Relaxed crystal structures

BaZrF6 (P63/mmc), relaxed in PBE:
{"group": "P6_3/mmc", "cell": {"a": 6.41, "c": 11.149}, "sites": [["Zr", "2a", 0, 0, 0], ["Ba", "2c", "1/3", "2/3", 0.25], ["F", "12k", 0.1491, 0.2982, 0.1052]]}

BaZrF6 (Cmcm), relaxed in PBE:
{"group": "Cmcm", "cell": {"a": 7.211, "b": 13.472, "c": 9.263}, "sites": [["Zr", "4c", 0, 0.1447, 0.25], ["Ba", "4c", 0, 0.8589, 0.25], ["F", "8g", 0.1827, 0.0304, 0.25], ["F", "8g", 0.2083, 0.2462, 0.25], ["F", "8f", 0, 0.1481, 0.0307]]}

PbZrF6 (Cmme), relaxed in PBE:
{"group": "Cmme", "cell": {"a": 7.676, "b": 11.206, "c": 5.468}, "sites": [["Pb", "4g", 0, 0.25, 0.4732], ["Zr", "4a", 0.25, 0, 0], ["F", "8m", 0, 0.0743, 0.1532], ["F", "16o", 0.1883, 0.1261, 0.7437]]}

PbZrF6 (Fm-3m), relaxed in PBE:
{"group": "Fm-3m", "cell": {"a": 9.024}, "sites": [["Zr", "4a", 0, 0, 0], ["Pb", "4b", 0.5, 0.5, 0.5], ["F", "24e", 0.2247, 0, 0]]}

PbZrF6 (Cmcm), relaxed in PBE:
{"group": "Cmcm", "cell": {"a": 7.321, "b": 12.665, "c": 9.007}, "sites": [["Zr", "4c", 0, 0.1405, 0.25], ["Pb", "4c", 0, 0.85, 0.25], ["F", "8g", 0.1778, 0.0162, 0.25], ["F", "8g", 0.2084, 0.2449, 0.25], ["F", "8f", 0, 0.1446, 0.0247]]}

PbZrF6 (Ama2), relaxed in PBE:
{"group": "Ama2", "cell": {"a": 8.963, "b": 12.648, "c": 7.316}, "sites": [["Zr", "4b", 0.25, 0.1774, 0.9677], ["Pb", "4b", 0.25, 0.8224, 0.0263], ["F", "4b", 0.25, 0.3283, 0.871], ["F", "4b", 0.25, 0.1501, 0.693], ["F", "4b", 0.25, 0.2283, 0.2301], ["F", "4b", 0.25, 0.0202, 0.0169], ["F", "8c", 0.0237, 0.1758, 0.9795]]}
